Relaxed surfaces of WHf7O16 (P1)

Miller indices refer to the conventional cell with roughly a = 7.1 Å, b = 7.3 Å, c = 7.3 Å, alpha = 87.6°, beta = 119.2°, gamma = 60.8°. A slab's termination, or an adsorbate's site, needn't be the most stable one. Unless it was free, the lattice is the bulk crystal's, which may come from another functional.

A (001) slab (28 Hf, 64 O and 4 W atoms), relaxed in r2SCAN with the first 42 atoms held:
96
Lattice="7.2506 0 0 -0.2675 12.3997 0 0 0 25.9609" pbc="T T F"
O 0.768 2.517 10.694
O 4.259 8.717 10.694
O 3.239 5.531 10.794
O 6.73 11.731 10.794
O 6.98 5.134 10.9
O 3.221 11.333 10.9
O 3.354 3.102 11.425
Hf 1.612 4.322 11.45
O 6.845 9.302 11.425
Hf 5.103 10.522 11.45
Hf 3.493 1.074 11.532
Hf 6.984 7.274 11.532
Hf 4.985 4.433 11.666
Hf 1.226 10.632 11.666
Hf 6.883 1.214 11.757
Hf 3.124 7.414 11.757
O 1.625 0.293 12.188
O 5.117 6.493 12.188
O 5.114 0.069 12.498
O 1.355 6.268 12.498
O 6.161 3.049 12.57
O 2.402 9.249 12.57
O 1.539 3.628 13.391
O 5.031 9.828 13.391
O 4.22 4.623 13.634
O 0.461 10.823 13.634
O 3.249 1.484 13.73
O 6.741 7.683 13.73
O 6.991 1.079 13.885
O 3.232 7.279 13.885
Hf 1.615 0.232 14.405
O 6.864 5.24 14.409
Hf 5.106 6.432 14.405
O 3.104 11.44 14.409
Hf 6.992 3.217 14.517
Hf 3.233 9.417 14.517
Hf 5.001 0.401 14.591
Hf 1.242 6.601 14.591
W 3.072 3.325 14.71
W 6.564 9.525 14.71
O 5.097 2.481 15.117
O 1.338 8.681 15.117
O 5.353 5.459 7.596
O 1.594 11.659 7.596
O 4.51 0.3 7.925
O 0.751 6.5 7.925
O 3.358 3.043 7.973
O 6.905 3.341 8.007
O 6.85 9.243 7.973
O 3.146 9.541 8.007
O 7.161 0.899 8.417
O 3.402 7.099 8.417
Hf 5.262 2.107 8.532
Hf 1.503 8.307 8.532
Hf 1.412 2.375 8.739
Hf 3.519 5.06 8.716
W 6.751 5.315 8.723
Hf 4.904 8.575 8.739
Hf -0.24 11.26 8.716
W 2.992 11.515 8.723
O 1.585 4.418 9.226
O 5.077 10.617 9.226
O 2.623 0.903 9.611
O 5.076 4.08 9.617
O 6.115 7.103 9.611
O 1.317 10.279 9.617
O 5.282 1.499 10.419
O 1.523 7.699 10.419
O 1.391 2.132 15.544
O 4.882 8.332 15.544
O 2.392 5.182 15.611
O 5.883 11.382 15.611
O 4.932 5.724 16.311
O 1.173 11.924 16.311
O 4.244 0.615 16.593
O 6.798 3.557 16.643
O 0.485 6.815 16.593
O 3.039 9.757 16.643
Hf 5.141 2.461 17.232
O 3.174 3.128 17.177
Hf 1.381 8.661 17.232
O 6.666 9.328 17.177
Hf 3.196 5.237 17.484
Hf 6.688 11.437 17.484
Hf 1.276 2.483 17.585
Hf 4.767 8.682 17.585
Hf 6.531 5.529 17.675
Hf 2.772 11.729 17.675
O 6.697 1.174 17.841
O 2.937 7.373 17.841
O 1.276 4.537 18.263
O 4.768 10.737 18.263
O 4.98 4.274 18.397
O 1.221 10.474 18.397
O 2.224 0.945 18.507
O 5.716 7.145 18.507

A (001) slab (28 Hf, 64 O and 4 W atoms), relaxed in r2SCAN with the first 40 atoms held:
96
Lattice="7.2506 0 0 -0.2675 12.3997 0 0 0 26.7817" pbc="T T F"
O 6.859 1.169 11.425
Hf 5.117 2.389 11.45
O 3.1 7.369 11.425
Hf 1.358 8.588 11.45
Hf 3.239 5.34 11.532
Hf 6.73 11.54 11.532
Hf 1.24 2.499 11.666
Hf 4.731 8.699 11.666
Hf 6.629 5.481 11.757
Hf 2.87 11.681 11.757
O 1.371 4.56 12.188
O 4.863 10.76 12.188
O 4.86 4.335 12.498
O 1.101 10.535 12.498
O 2.416 1.116 12.57
O 5.907 7.316 12.57
O 5.045 1.695 13.391
O 1.286 7.895 13.391
O 0.475 2.69 13.634
O 3.967 8.89 13.634
O 2.995 5.75 13.73
O 6.487 11.95 13.73
O 6.738 5.346 13.885
O 2.978 11.545 13.885
O 3.118 3.307 14.409
Hf 1.361 4.499 14.405
O 6.61 9.507 14.409
Hf 4.852 10.699 14.405
Hf 3.246 1.284 14.517
Hf 6.738 7.484 14.517
Hf 4.747 4.668 14.591
Hf 0.988 10.868 14.591
W 6.578 1.392 14.71
W 2.818 7.592 14.71
O 1.352 0.548 15.117
O 4.843 6.748 15.117
O 4.895 0.262 15.44
O 1.136 6.462 15.44
O 5.885 3.225 15.493
O 2.126 9.425 15.493
O 1.488 3.618 7.606
O 4.261 4.599 7.849
O 6.823 1.12 7.88
O 3.101 7.386 7.951
O 6.638 7.691 7.954
O 0.95 10.628 8.01
O 3.852 11.053 8.022
O 3.062 1.154 8.096
O 6.84 5.24 8.443
Hf 1.306 0.208 8.544
Hf 4.948 6.311 8.477
Hf 4.962 0.386 8.695
Hf 7.012 3.189 8.655
W 2.992 3.295 8.749
Hf 1.162 6.534 8.731
Hf 3.104 9.369 8.67
W 6.753 9.48 8.871
O 5.078 2.464 9.196
O 1.291 8.563 9.278
O 4.854 8.691 9.467
O 6.133 11.406 9.506
O 1.267 2.171 9.605
O 2.402 5.183 9.606
O 5.014 5.881 10.414
O 1.317 12.005 10.431
O 4.366 0.476 10.661
O 0.545 6.745 10.69
O 2.923 9.82 10.744
O 6.715 3.622 10.772
O 3.224 3.167 10.889
O 6.717 9.389 10.932
O 1.217 3.706 16.22
O 4.677 10.08 16.294
O 3.735 4.88 16.368
O 0.292 11.039 16.589
O 3.113 1.644 16.655
O 6.52 7.882 16.666
O 6.779 1.263 16.757
O 2.868 7.446 16.797
Hf 1.477 0.587 17.25
O 6.413 5.434 17.354
Hf 4.676 6.528 17.441
Hf 4.867 0.617 17.518
Hf 6.881 3.403 17.451
Hf 0.892 6.792 17.46
Hf 2.903 9.534 17.46
Hf 6.251 9.807 17.63
O 2.757 11.655 17.794
Hf 2.914 3.837 17.853
O 5.024 2.521 18.224
O 1.09 8.785 18.249
O 1.237 2.283 18.392
O 1.41 5.087 18.38
O 4.549 8.618 18.354
O 5.605 11.536 18.441
O 4.005 5.295 18.784

A (010) slab (28 Hf, 64 O and 4 W atoms), relaxed in r2SCAN with the first 42 atoms held:
96
Lattice="7.2781 0 0 0.2526 12.3758 0 0 0 26.0087" pbc="T T F"
O 0.869 3.683 10.702
O 4.634 9.871 10.702
O 3.398 0.698 10.789
O 7.163 6.886 10.789
O 7.141 1.099 10.947
O 3.628 7.287 10.947
Hf 1.757 1.905 11.468
O 3.503 3.124 11.524
Hf 5.522 8.093 11.468
O 7.268 9.312 11.524
Hf 3.639 5.147 11.587
Hf 7.404 11.335 11.587
Hf 5.143 1.771 11.661
Hf 1.63 7.958 11.661
Hf 7.043 5.011 11.77
Hf 3.531 11.199 11.77
O 1.751 5.898 12.188
O 5.517 12.086 12.188
O 5.278 6.152 12.515
O 1.766 12.34 12.515
O 6.31 3.169 12.629
O 2.797 9.357 12.629
O 1.601 2.621 13.38
O 5.366 8.808 13.38
O 4.348 1.558 13.621
O 0.835 7.746 13.621
O 3.378 4.797 13.781
O 7.143 10.985 13.781
O 7.134 5.157 13.911
O 3.621 11.344 13.911
O 6.996 1.049 14.437
Hf 1.753 6.014 14.425
O 3.484 7.237 14.437
Hf 5.518 12.201 14.425
W 7.146 3.082 14.492
W 3.634 9.27 14.492
Hf 5.137 5.863 14.612
Hf 1.625 12.051 14.612
Hf 3.24 2.883 14.699
Hf 7.005 9.071 14.699
O 5.268 3.762 15.119
O 1.755 9.949 15.119
O 5.253 0.782 7.603
O 1.74 6.97 7.603
O 4.637 5.796 7.792
O 1.124 11.984 7.792
O 7.092 2.943 8
O 3.579 9.131 8
O 3.534 3.15 8.091
O 7.3 9.338 8.091
Hf 5.428 4.139 8.542
Hf 1.916 10.327 8.542
O 7.303 5.366 8.583
O 3.79 11.553 8.583
Hf 7.014 0.923 8.714
W 3.783 1.133 8.693
Hf 3.502 7.111 8.714
W 0.27 7.32 8.693
Hf 1.589 3.834 8.767
Hf 5.354 10.022 8.767
O 1.777 1.776 9.257
O 5.542 7.964 9.257
O 5.205 2.169 9.654
O 2.758 5.29 9.689
O 1.692 8.357 9.654
O 6.523 11.477 9.689
O 5.419 4.72 10.481
O 1.906 10.908 10.481
O 1.532 4.12 15.543
O 5.298 10.308 15.543
O 2.538 1.051 15.616
O 6.303 7.239 15.616
O 5.087 0.541 16.342
O 1.574 6.729 16.342
O 6.972 2.68 16.695
O 4.45 5.644 16.665
O 3.459 8.868 16.695
O 0.937 11.832 16.665
O 3.394 3.07 16.841
O 7.16 9.258 16.841
Hf 5.333 3.776 17.241
Hf 1.82 9.964 17.241
Hf 3.334 0.995 17.511
Hf 1.449 3.778 17.54
Hf 7.1 7.183 17.511
Hf 5.214 9.965 17.54
Hf 6.678 0.723 17.631
Hf 3.165 6.911 17.631
O 6.925 5.068 17.843
O 3.412 11.256 17.843
O 1.551 1.801 18.277
O 5.317 7.989 18.277
O 5.063 1.996 18.412
O 1.55 8.184 18.412
O 2.445 5.241 18.483
O 6.211 11.429 18.483

A (10-1) slab (28 Hf, 64 O and 4 W atoms, net moment 2 μB), relaxed in r2SCAN with the first 40 atoms held:
96
Lattice="7.2781 0 0 -0.2531 12.3918 0 0 0 26.7448" pbc="T T F"
O 5.367 3.967 11.548
W 3.634 5.168 11.46
O 1.601 10.163 11.548
W -0.132 11.364 11.46
Hf 5.522 1.927 11.624
Hf 1.757 8.123 11.624
Hf 7.005 5.302 11.714
Hf 3.24 11.498 11.714
Hf 1.631 2.068 11.812
Hf 5.143 8.263 11.812
O 3.629 1.178 12.224
O -0.137 7.374 12.224
O 7.164 0.902 12.555
O 0.835 3.861 12.632
O 3.398 7.098 12.555
O 4.348 10.057 12.632
O 3.484 4.475 13.372
O 6.996 10.671 13.372
O 6.295 5.523 13.709
O 2.529 11.719 13.709
O 5.279 2.309 13.796
O 1.513 8.505 13.796
O 1.752 1.918 13.934
O 5.264 8.114 13.934
Hf 3.639 1.111 14.457
Hf 1.753 4.078 14.529
O 1.633 6.102 14.513
Hf -0.127 7.307 14.457
Hf 5.266 10.274 14.529
O 5.145 12.298 14.513
Hf 7.043 1.242 14.644
Hf 3.278 7.438 14.644
Hf 5.138 4.207 14.731
Hf 1.372 10.403 14.731
O 7.134 3.32 15.181
O 3.368 9.516 15.181
O 3.378 3.083 15.481
O 6.891 9.279 15.481
O 4.381 6.006 15.567
O 0.616 12.202 15.567
O -0.075 6.344 7.588
O 2.767 7.493 7.841
O 5.312 3.924 7.924
O 7.058 1.069 8.021
O 1.562 10.2 8.034
O 5.119 10.469 7.961
O 2.807 1.361 8.061
O 1.561 3.869 8.168
Hf 3.483 9.177 8.547
Hf 7.047 3.014 8.619
O 5.366 8.046 8.578
Hf 5.546 5.979 8.68
Hf 1.546 6.142 8.74
Hf 1.575 12.178 8.715
Hf 3.481 3.181 8.762
Hf 6.927 9.338 8.82
Hf 5.249 12.299 8.918
O 3.558 5.284 9.214
O 7.031 11.379 9.379
O 3.328 11.452 9.516
O 4.954 1.868 9.574
O 7.013 4.996 9.675
O 0.862 7.966 9.685
O 0.079 2.396 10.489
O 3.507 8.679 10.471
O 2.894 3.32 10.734
O 1.675 0.202 10.783
O 5.196 6.389 10.835
O 6.336 9.585 10.787
O 1.75 5.963 10.987
O 5.256 12.152 11.01
O 3.461 0.44 16.313
O 6.976 6.565 16.295
O 2.479 7.64 16.625
O 6.344 1.46 16.696
O 1.49 4.436 16.734
O 5.275 4.051 16.835
O 1.572 10.241 16.876
O 4.923 10.578 16.89
W 7.14 3.258 17.416
W 3.405 9.247 17.419
Hf 5.236 6.069 17.515
O 5.088 8.149 17.511
Hf 3.272 3.388 17.565
Hf 6.838 9.579 17.562
Hf 1.398 12.384 17.591
O 1.596 2.061 17.731
Hf 1.21 6.347 17.713
Hf 4.895 0.268 17.765
O 3.394 5.375 18.258
O 6.941 11.489 18.309
O 4.371 2.063 18.474
O 6.895 5.213 18.451
O 0.4 8.027 18.45
O 2.989 11.979 18.667
O 3.038 9.204 19.068

A (110) slab (28 Hf, 64 O and 4 W atoms), relaxed in r2SCAN with the first 42 atoms held:
96
Lattice="7.2506 0 0 0.2402 12.4 0 0 0 25.9973" pbc="T T F"
O 2.62 2.617 10.722
O 6.365 8.817 10.722
O 1.595 5.81 10.842
O 5.341 12.01 10.842
O 5.357 6.174 10.959
O 1.852 12.374 10.959
Hf 3.479 0.841 11.496
Hf 7.224 7.041 11.496
O 5.249 2.023 11.551
Hf 5.346 4.048 11.593
O 1.744 8.223 11.551
Hf 1.841 10.248 11.593
Hf 6.87 0.671 11.7
Hf 3.364 6.871 11.7
Hf 1.482 3.924 11.812
Hf 5.227 10.124 11.812
O 3.472 4.806 12.235
O 7.218 11.006 12.235
O 0.754 2.087 12.607
O 6.981 5.079 12.571
O 4.5 8.287 12.607
O 3.476 11.279 12.571
O 3.34 1.574 13.391
O 7.086 7.774 13.391
O 6.147 0.47 13.697
O 2.642 6.67 13.697
O 5.121 3.677 13.781
O 1.616 9.877 13.781
O 1.578 4.073 13.952
O 5.324 10.273 13.952
Hf 3.473 4.873 14.464
O 5.271 6.071 14.503
Hf 7.218 11.073 14.464
O 1.766 12.271 14.503
Hf 1.598 1.931 14.557
W 6.804 4.723 14.627
Hf 5.344 8.131 14.557
W 3.299 10.923 14.627
Hf 4.972 1.76 14.73
Hf 1.466 7.96 14.73
O 6.966 2.707 15.157
O 3.461 8.907 15.157
O 3.58 5.95 7.558
O 7.325 12.15 7.558
O 6.537 4.753 7.861
O 3.032 10.953 7.861
O 1.669 1.847 8.064
O 5.118 2.179 8.062
O 5.415 8.047 8.064
O 1.612 8.379 8.062
Hf 7.277 3.076 8.594
Hf 3.772 9.276 8.594
Hf 5.482 0.05 8.687
O 1.87 4.173 8.679
Hf 5.216 6.016 8.68
Hf 1.977 6.25 8.686
O 5.616 10.373 8.679
Hf 1.711 12.216 8.68
W 3.391 2.717 8.822
W 7.137 8.917 8.822
O 3.5 0.754 9.288
O 7.246 6.954 9.288
O 6.937 1.075 9.682
O 4.467 4.184 9.67
O 3.432 7.275 9.682
O 0.962 10.384 9.67
O 7.126 3.657 10.503
O 3.62 9.857 10.503
O 3.213 2.973 15.556
O 0.708 6.188 15.598
O 6.958 9.173 15.556
O 4.453 12.388 15.598
O 3.284 5.589 16.373
O 7.03 11.789 16.373
O 1.393 1.61 16.722
O 6.116 4.595 16.663
O 5.139 7.81 16.722
O 2.611 10.795 16.663
O 5.085 1.987 16.857
O 1.58 8.187 16.857
Hf 7.003 2.745 17.259
Hf 3.498 8.945 17.259
Hf 1.507 6.089 17.488
Hf 5.252 12.289 17.488
Hf 3.156 2.696 17.588
Hf 6.901 8.896 17.588
Hf 4.863 5.836 17.694
Hf 1.358 12.036 17.694
O 1.384 3.987 17.901
O 5.129 10.186 17.901
O 3.239 0.72 18.302
O 6.984 6.92 18.302
O 6.735 0.899 18.401
O 3.23 7.099 18.401
O 4.194 4.138 18.53
O 0.689 10.338 18.53
